Relaxed structures from a DFT study of SiMe3(NHSiMe3) adsorbed on amorphous SiO2 with 4.1 F per nm²

They can include metastable forms and reference structures, such as a clean host or a free molecule. Learned potentials proposed many of the starting structures, and made any amorphous part.

A slab (C6F6H25NO54Si31), relaxed in r2SCAN+rVV10 with the first 34 atoms held:
123
Lattice="12.0481 0 0 -0.1842 12.0409 0 0 0 34" pbc="T T F"
H 6.495 8.504 5
H 1.397 2.37 5.221
H 5.891 4.253 5.189
H 11.44 11.547 5.236
O 0.269 11.591 5.618
O 0.771 2.226 5.933
O 8.161 3.645 6.092
H 10.633 4.226 6.212
Si 6.606 3.958 6.436
Si 6.571 8.685 6.449
Si 0.771 0.764 6.654
O 7.192 10.182 6.744
H 2.94 4.14 6.884
Si 9.444 3.98 7.027
O 5.941 2.668 7.147
O 7.549 7.546 7.092
O 5.076 8.57 7.086
O 2.237 0.405 7.21
O 6.488 5.182 7.481
O 9.145 0.083 7.704
O 11.695 0.874 7.784
O 9.067 5.368 7.81
O 3.884 10.753 7.875
O 9.703 2.679 7.951
Si 7.654 6.183 7.968
Si 7.948 10.878 8
Si 3.326 0.06 8.346
Si 10.2 1.178 8.301
Si 4.285 9.267 8.312
O 8.806 9.659 8.647
O 2.967 8.441 8.835
O 6.863 11.426 9.101
O 5.329 9.28 9.562
O 2.308 11.819 9.685
Si 3.011 4.298 8.329
O 3.008 5.892 8.481
O 4.472 1.163 8.66
Si 5.36 2.516 8.663
O 4.378 3.745 8.989
O 1.793 3.588 9.131
O 7.312 6.457 9.521
Si 2.84 7.029 9.584
O 6.537 2.625 9.787
O 10.357 1.099 9.902
Si 9.183 9.478 10.22
O 1.389 6.808 10.284
O 10.664 10.026 10.475
O 11.74 3.285 10.568
O 4.113 7.046 10.603
O 9.057 3.184 10.742
Si 1.31 3.322 10.657
O 9.006 7.964 10.743
Si 7.107 11.496 10.708
Si 10.465 2.366 10.917
Si 4.964 8.407 10.927
O 7.967 0.87 11.044
Si 7.625 2.445 10.972
Si 7.658 7.087 10.961
Si 2.003 0.303 11.129
O 8.15 10.349 11.099
O 1.971 1.934 11.197
O 0.318 11.826 11.344
O 6.403 7.963 11.518
O 1.727 4.595 11.603
Si 1.185 6.126 11.749
O 5.858 11.364 11.737
Si 11.413 10.612 11.779
O 3.986 9.297 11.856
O 7.968 5.933 12.043
O 0.231 9.356 12.308
O 2.747 11.649 12.262
O 10.716 1.821 12.407
O 11.733 6.074 12.391
O 7.143 2.809 12.478
O 1.924 7.213 12.715
H 3.909 4.336 12.826
O 10.36 11.241 12.854
Si 3.352 10.307 12.954
H 4.394 2.661 13.126
Si 1.133 8.502 13.345
Si 5.9 11.383 13.38
Si 10.264 0.688 13.454
F 9.288 4.24 13.498
Si 8.584 5.652 13.493
C 4.261 3.642 13.59
O 8.739 1.02 13.843
Si 7.392 1.91 13.815
H 0.934 3.333 13.777
O 6.196 0.839 13.941
H 5.243 3.989 13.919
H 5.202 6.347 13.906
Si 11.307 6.513 13.911
O 9.709 6.731 13.914
H 3.991 7.616 13.925
O 2.254 9.533 13.869
F 7.107 10.503 13.868
O 4.535 10.763 13.942
H 1.608 1.755 14.202
O 0.065 7.842 14.384
C 4.745 7.116 14.53
C 1.455 2.777 14.558
F 7.459 5.643 14.576
F 11.117 0.801 14.766
H 5.521 7.841 14.792
F 11.66 5.359 14.921
Si 3.091 3.534 15.043
F 7.348 2.863 15.056
H 0.782 2.716 15.416
N 2.814 5.142 15.63
H 3.988 1.393 15.908
H 1.881 5.301 15.986
Si 3.963 6.373 16.061
C 3.868 2.401 16.316
H 2.165 8.058 16.429
H 4.856 2.748 16.625
H 5.907 4.915 16.59
C 3.029 7.697 16.994
C 5.337 5.68 17.123
H 3.246 2.327 17.211
H 3.668 8.56 17.195
H 6.043 6.468 17.401
H 4.947 5.233 18.04
H 2.663 7.324 17.953

A slab (C6F6H25NO54Si31), relaxed in r2SCAN+rVV10 with the first 34 atoms held:
123
Lattice="12.0481 0 0 -0.1842 12.0409 0 0 0 34" pbc="T T F"
H 6.495 8.504 5
H 1.397 2.37 5.221
H 5.891 4.253 5.189
H 11.44 11.547 5.236
O 0.269 11.591 5.618
O 0.771 2.226 5.933
O 8.161 3.645 6.092
H 10.633 4.226 6.212
Si 6.606 3.958 6.436
Si 6.571 8.685 6.449
Si 0.771 0.764 6.654
O 7.192 10.182 6.744
H 2.94 4.14 6.884
Si 9.444 3.98 7.027
O 5.941 2.668 7.147
O 7.549 7.546 7.092
O 5.076 8.57 7.086
O 2.237 0.405 7.21
O 6.488 5.182 7.481
O 9.145 0.083 7.704
O 11.695 0.874 7.784
O 9.067 5.368 7.81
O 3.884 10.753 7.875
O 9.703 2.679 7.951
Si 7.654 6.183 7.968
Si 7.948 10.878 8
Si 3.326 0.06 8.346
Si 10.2 1.178 8.301
Si 4.285 9.267 8.312
O 8.806 9.659 8.647
O 2.967 8.441 8.835
O 6.863 11.426 9.101
O 5.329 9.28 9.562
O 2.308 11.819 9.685
Si 3.012 4.299 8.329
O 3.01 5.892 8.481
O 4.472 1.163 8.66
Si 5.36 2.515 8.662
O 4.379 3.745 8.989
O 1.794 3.589 9.13
O 7.312 6.456 9.521
Si 2.839 7.029 9.584
O 6.537 2.625 9.787
O 10.357 1.099 9.902
Si 9.183 9.479 10.22
O 1.388 6.807 10.282
O 10.663 10.027 10.477
O 11.74 3.285 10.565
O 4.112 7.047 10.604
O 9.057 3.185 10.739
Si 1.31 3.323 10.655
O 9.006 7.964 10.742
Si 7.106 11.497 10.708
Si 10.465 2.367 10.915
Si 4.964 8.407 10.927
O 7.967 0.871 11.044
Si 7.626 2.446 10.97
Si 7.658 7.087 10.961
Si 2.002 0.303 11.128
O 8.149 10.349 11.1
O 1.971 1.934 11.196
O 0.317 11.827 11.344
O 6.403 7.962 11.518
O 1.725 4.595 11.602
Si 1.183 6.126 11.747
O 5.857 11.366 11.736
Si 11.412 10.614 11.78
O 3.989 9.297 11.858
O 7.971 5.933 12.043
O 0.228 9.358 12.311
O 2.746 11.648 12.261
O 10.716 1.825 12.406
O 11.73 6.076 12.389
O 7.147 2.812 12.476
O 1.922 7.215 12.712
H 3.915 4.406 12.816
O 10.359 11.245 12.855
Si 3.352 10.307 12.955
H 4.391 2.72 13.058
Si 1.132 8.502 13.345
Si 5.898 11.388 13.378
Si 10.265 0.692 13.454
F 9.29 4.239 13.497
Si 8.585 5.652 13.493
C 4.272 3.687 13.554
O 8.74 1.024 13.845
Si 7.393 1.914 13.814
H 0.948 3.316 13.783
O 6.195 0.845 13.936
H 5.261 4.017 13.88
H 5.235 6.365 13.944
Si 11.307 6.511 13.911
O 9.71 6.729 13.916
H 3.983 7.592 13.904
O 2.254 9.533 13.869
F 7.106 10.51 13.868
O 4.534 10.768 13.942
H 1.657 1.744 14.177
O 0.066 7.84 14.385
C 1.49 2.76 14.548
C 4.735 7.13 14.539
F 7.459 5.641 14.574
F 11.121 0.809 14.764
H 5.48 7.884 14.809
F 11.66 5.354 14.917
Si 3.119 3.543 15.019
F 7.347 2.867 15.054
H 0.833 2.676 15.416
N 2.815 5.139 15.625
H 4.065 1.412 15.86
H 1.886 5.268 16.003
Si 3.939 6.39 16.064
C 3.929 2.415 16.275
H 2.1 8.038 16.401
H 4.912 2.78 16.58
H 5.909 4.983 16.635
C 2.967 7.702 16.975
H 3.315 2.323 17.174
C 5.307 5.732 17.156
H 3.585 8.58 17.175
H 5.984 6.537 17.454
H 2.603 7.328 17.934
H 4.908 5.271 18.062

A slab (C6F6H25NO54Si31), relaxed in r2SCAN+rVV10 with the first 34 atoms held:
123
Lattice="12.0481 0 0 -0.1842 12.0409 0 0 0 34" pbc="T T F"
H 6.495 8.504 5
H 1.397 2.37 5.221
H 5.891 4.253 5.189
H 11.44 11.547 5.236
O 0.269 11.591 5.618
O 0.771 2.226 5.933
O 8.161 3.645 6.092
H 10.633 4.226 6.212
Si 6.606 3.958 6.436
Si 6.571 8.685 6.449
Si 0.771 0.764 6.654
O 7.192 10.182 6.744
H 2.94 4.14 6.884
Si 9.444 3.98 7.027
O 5.941 2.668 7.147
O 7.549 7.546 7.092
O 5.076 8.57 7.086
O 2.237 0.405 7.21
O 6.488 5.182 7.481
O 9.145 0.083 7.704
O 11.695 0.874 7.784
O 9.067 5.368 7.81
O 3.884 10.753 7.875
O 9.703 2.679 7.951
Si 7.654 6.183 7.968
Si 7.948 10.878 8
Si 3.326 0.06 8.346
Si 10.2 1.178 8.301
Si 4.285 9.267 8.312
O 8.806 9.659 8.647
O 2.967 8.441 8.835
O 6.863 11.426 9.101
O 5.329 9.28 9.562
O 2.308 11.819 9.685
Si 3.005 4.296 8.33
O 2.991 5.889 8.483
O 4.472 1.163 8.66
Si 5.357 2.518 8.661
O 4.375 3.747 8.987
O 1.791 3.581 9.133
O 7.307 6.459 9.518
Si 2.839 7.029 9.585
O 6.536 2.631 9.782
O 10.349 1.095 9.902
Si 9.185 9.479 10.221
O 1.392 6.824 10.296
O 10.669 10.014 10.488
O 11.737 3.273 10.565
O 4.12 7.041 10.594
Si 1.306 3.314 10.659
O 9.004 7.964 10.739
Si 7.106 11.497 10.708
O 9.055 3.183 10.754
Si 10.461 2.358 10.921
Si 4.968 8.401 10.924
O 7.957 0.874 11.045
Si 7.618 2.45 10.971
Si 7.66 7.083 10.957
Si 2.002 0.294 11.131
O 8.154 10.354 11.099
O 1.975 1.926 11.196
O 0.314 11.823 11.343
O 6.404 7.955 11.522
O 1.711 4.593 11.603
Si 1.172 6.124 11.749
O 5.856 11.361 11.735
Si 11.42 10.605 11.789
O 4 9.27 11.88
O 7.979 5.924 12.028
O 0.256 9.358 12.317
O 2.739 11.62 12.259
O 10.714 1.816 12.411
O 11.71 6.097 12.368
O 7.116 2.815 12.471
O 1.925 7.179 12.746
H 4.32 3.239 12.938
O 10.365 11.237 12.862
Si 3.353 10.289 12.963
H 3.767 4.882 13.245
Si 1.138 8.485 13.36
Si 5.896 11.388 13.377
Si 10.257 0.684 13.458
Si 8.535 5.68 13.509
F 9.197 4.25 13.576
C 4.203 3.999 13.717
O 8.726 1.023 13.828
Si 7.385 1.922 13.808
O 6.179 0.852 13.931
H 1.697 1.782 13.947
H 0.976 3.399 13.877
Si 11.284 6.513 13.898
O 9.688 6.735 13.918
O 2.273 9.501 13.888
F 7.113 10.527 13.87
O 4.537 10.761 13.944
H 5.197 4.278 14.074
O 0.049 7.835 14.382
C 1.525 2.701 14.512
F 7.366 5.761 14.541
F 11.092 0.802 14.78
F 11.651 5.338 14.874
F 7.331 2.863 15.054
Si 3.152 3.385 15.14
H 4.714 1.675 15.351
H 0.873 2.446 15.35
H 2.228 5.585 15.793
N 4.045 2.146 15.945
C 2.789 4.799 16.308
H 3.708 5.241 16.698
H 4.455 11.205 16.733
H 1.735 0.25 17.049
H 6.011 0.155 17.246
H 2.18 4.479 17.157
Si 3.887 1.405 17.502
C 4.793 11.927 17.48
C 2.106 0.928 17.822
H 1.451 1.804 17.832
H 4.799 11.425 18.45
H 5.493 2.84 18.727
H 1.997 0.43 18.788
C 4.445 2.562 18.862
H 3.858 3.483 18.869
H 4.344 2.097 19.846

A slab (C6F6H25NO54Si31), relaxed in r2SCAN+rVV10 with the first 34 atoms held:
123
Lattice="12.0481 0 0 -0.1842 12.0409 0 0 0 34" pbc="T T F"
H 6.495 8.504 5
H 1.397 2.37 5.221
H 5.891 4.253 5.189
H 11.44 11.547 5.236
O 0.269 11.591 5.618
O 0.771 2.226 5.933
O 8.161 3.645 6.092
H 10.633 4.226 6.212
Si 6.606 3.958 6.436
Si 6.571 8.685 6.449
Si 0.771 0.764 6.654
O 7.192 10.182 6.744
H 2.94 4.14 6.884
Si 9.444 3.98 7.027
O 5.941 2.668 7.147
O 7.549 7.546 7.092
O 5.076 8.57 7.086
O 2.237 0.405 7.21
O 6.488 5.182 7.481
O 9.145 0.083 7.704
O 11.695 0.874 7.784
O 9.067 5.368 7.81
O 3.884 10.753 7.875
O 9.703 2.679 7.951
Si 7.654 6.183 7.968
Si 7.948 10.878 8
Si 3.326 0.06 8.346
Si 10.2 1.178 8.301
Si 4.285 9.267 8.312
O 8.806 9.659 8.647
O 2.967 8.441 8.835
O 6.863 11.426 9.101
O 5.329 9.28 9.562
O 2.308 11.819 9.685
Si 3.014 4.297 8.329
O 3.017 5.892 8.464
O 4.472 1.163 8.659
Si 5.361 2.514 8.662
O 4.383 3.746 8.988
O 1.803 3.593 9.148
O 7.307 6.458 9.519
Si 2.849 7.022 9.575
O 6.536 2.62 9.787
O 10.349 1.098 9.902
Si 9.177 9.478 10.224
O 1.404 6.787 10.278
O 10.657 10.019 10.495
O 11.739 3.28 10.559
O 4.126 7.036 10.587
O 9.05 3.181 10.749
Si 1.309 3.315 10.669
O 9.002 7.963 10.744
Si 7.1 11.498 10.707
Si 10.461 2.365 10.914
Si 4.968 8.398 10.922
Si 7.617 2.444 10.979
Si 7.659 7.079 10.961
Si 1.998 0.29 11.132
O 7.961 0.869 11.057
O 8.138 10.346 11.1
O 1.963 1.922 11.211
O 0.313 11.814 11.341
O 6.403 7.953 11.525
O 1.722 4.577 11.633
Si 1.185 6.114 11.744
O 5.836 11.375 11.719
Si 11.411 10.605 11.796
O 3.994 9.27 11.87
O 7.973 5.918 12.031
O 11.717 6.093 12.347
O 0.235 9.354 12.329
O 2.737 11.617 12.259
O 10.719 1.822 12.402
O 7.114 2.812 12.48
O 1.924 7.191 12.722
O 10.363 11.247 12.869
Si 3.348 10.282 12.959
Si 1.133 8.48 13.357
Si 5.884 11.397 13.359
Si 10.271 0.698 13.461
F 9.287 4.209 13.474
Si 8.577 5.619 13.484
O 8.744 1.035 13.85
Si 7.389 1.915 13.819
F 7.113 10.522 13.816
O 6.189 0.844 13.935
Si 11.305 6.484 13.886
O 9.705 6.692 13.911
O 2.264 9.502 13.882
O 4.54 10.749 13.936
H 4.584 7.781 14.09
H 5.093 6.128 14.43
O 0.058 7.809 14.382
F 7.438 5.578 14.545
F 11.152 0.851 14.75
F 11.697 5.296 14.836
C 4.583 6.996 14.85
H 3.54 6.721 15.028
H 9.616 9.414 15.046
F 7.332 2.861 15.061
H 6.923 8.823 15.159
H 8.913 10.786 15.909
N 6.909 8.33 16.042
C 9.399 9.816 16.039
Si 5.391 7.593 16.431
H 9.524 6.53 16.535
H 10.352 9.986 16.545
H 4.006 9.647 16.586
Si 8.305 8.653 17.017
H 6.346 5.413 17.134
C 4.218 8.803 17.248
C 9.241 7.085 17.431
H 3.265 8.329 17.498
C 5.683 6.155 17.586
H 4.737 5.662 17.823
H 8.639 6.414 18.049
H 10.153 7.314 17.988
H 4.641 9.206 18.171
H 6.127 6.472 18.533
H 7.291 10.399 18.468
C 7.816 9.456 18.636
H 7.154 8.81 19.219
H 8.693 9.664 19.256
